Relaxed point defects in Ta2Ti22O49 (Pm)

Each is one defect in a periodic cell, named by the atoms that it adds and removes. Nearby atoms may have rearranged, and its site needn't be the most stable one. Unless it was free, the lattice is the bulk crystal's, which may come from another functional.

One O vacancy (O97Ta4Ti44, net moment 1.5 μB), relaxed in r2SCAN+U:
145
Lattice="0.0029 7.5761 -9.7036 -0.0059 0 19.4072 11.3215 -15.1522 9.7201" pbc="T T T"
O 1.894 3.782 -5.249
O 3.777 1.85 -4.403
O 1.89 1.864 -2.843
Ti 3.785 1.895 -2.408
O 3.807 -0.007 -1.98
O 3.764 -1.899 -0.413
O 0 1.902 -0.43
O 3.764 1.884 -0.413
Ti 7.545 -3.796 0.009
Ti 3.843 -0.007 -0.033
O 5.66 -3.793 0.426
O 1.891 -0.008 0.428
O 1.878 3.822 0.444
O 0.021 6.481 1.841
O 11.321 -7.584 2.026
O 7.536 -3.851 2
O 3.776 -3.735 1.994
O 3.797 -0.007 2.01
O 0.002 3.729 2.017
Ti 5.661 -3.794 2.435
Ti 1.894 3.806 2.421
Ti 9.333 -7.583 2.506
Ta 1.936 -0.007 2.485
O 5.606 -5.688 2.864
O 9.412 -5.692 2.869
O 1.901 -1.913 2.873
O 5.696 -1.902 2.864
O 1.901 1.898 2.873
O 9.408 -7.583 4.443
O 5.661 -3.795 4.432
O 1.905 -0.007 4.464
O 1.891 3.78 4.455
Ti 9.412 -9.492 4.853
Ti 5.666 -5.683 4.854
Ti 9.412 -5.675 4.853
Ti 1.901 -1.947 4.921
Ti 5.666 -1.904 4.852
Ti 1.901 1.932 4.921
O 11.318 -9.473 5.261
O 7.535 -5.691 5.283
O 3.785 -1.9 5.286
O 3.785 1.886 5.286
O 9.422 -9.479 6.848
O 9.422 -5.688 6.848
O 5.659 -5.674 6.865
O 1.886 -1.914 6.85
O 5.664 -1.918 6.863
O 1.886 1.9 6.85
Ti 11.293 -9.504 7.23
Ti 7.534 -9.478 7.3
Ti 7.534 -5.689 7.3
Ti 3.798 -1.908 7.293
Ti 3.799 1.893 7.293
O 11.308 -11.387 7.69
O 7.541 -7.584 7.715
O 11.308 -7.584 7.702
O 3.761 -3.8 7.71
O 7.559 -3.791 7.718
O 3.781 -0.007 7.702
O 11.316 -9.507 9.184
O 7.54 -9.476 9.286
O 7.54 -5.691 9.286
O 3.787 -1.902 9.277
O 3.787 1.888 9.277
O -0.003 5.659 9.274
Ti 11.315 -11.347 9.74
Ti 7.523 -7.583 9.715
Ta 11.294 -7.584 9.733
Ti 3.783 -3.796 9.71
Ti 7.542 -3.795 9.712
Ti 3.819 -0.007 9.679
O 5.671 -7.584 10.147
O 9.419 -7.584 10.115
O 5.657 -3.798 10.129
O 1.901 -0.008 10.068
O 1.875 3.74 10.148
O 9.442 -11.341 10.153
O 5.644 -0.007 10.154
O 0.019 1.081 11.544
O 7.596 -7.583 11.711
O 3.773 -3.856 11.697
O 7.534 -3.74 11.703
O 3.698 -0.008 11.694
O -0.001 3.832 11.721
Ti 9.417 -11.358 12.149
Ti 9.681 -7.583 12.137
Ti 5.659 -3.797 12.139
Ta 1.673 -0.007 12.111
Ti 1.891 3.755 12.125
Ti 5.796 -7.583 12.169
Ti 5.579 -0.007 12.173
O 9.265 -9.497 12.602
O 5.693 -5.689 12.568
O 9.265 -5.67 12.602
O 2.071 -1.925 12.613
O 5.604 -1.902 12.568
O 2.072 1.91 12.613
O 5.663 -7.583 14.133
O 9.624 -7.583 14.089
O 5.658 -3.796 14.136
O 1.711 -0.007 14.108
O 5.652 -0.007 14.132
O 9.427 -11.374 14.152
Ti 9.399 -9.482 14.536
Ti 9.399 -5.684 14.536
Ti 5.663 -5.686 14.555
Ti 1.908 -1.931 14.597
Ti 5.663 -1.908 14.558
Ti 1.908 1.916 14.598
O 11.315 -13.27 14.965
O 11.316 -9.551 14.991
O 7.546 -9.434 14.998
O 7.546 -5.733 14.998
O 3.771 -1.865 15.004
O 9.42 -9.448 16.569
O 5.661 -5.673 16.566
O 9.42 -5.719 16.569
O 1.884 -1.879 16.564
O 5.656 -1.917 16.568
Ti 11.29 -13.24 16.933
Ti 11.294 -9.528 16.92
Ti 7.545 -9.479 17.007
Ti 7.545 -5.688 17.007
Ti 3.779 -1.91 16.999
O 11.305 -11.357 17.394
O 7.511 -7.584 17.442
O 11.304 -7.584 17.404
O 3.758 -3.791 17.413
O 7.556 -3.8 17.422
O 11.314 -13.236 18.888
O 7.549 -9.474 19.001
O 7.549 -5.693 19.001
Ti 11.312 -11.396 19.444
Ti 7.496 -7.584 19.411
Ta 11.282 -7.584 19.381
Ti 3.78 -3.795 19.413
O 9.439 -11.403 19.857
O 9.41 -7.583 19.86
O 7.504 -7.583 21.439
Ti 9.414 -11.385 21.852
O 9.406 -9.475 22.277
O 9.424 -11.369 23.855
O 11.313 -13.192 24.695
O 7.529 -9.476 24.69
Ti 11.291 -13.215 26.624
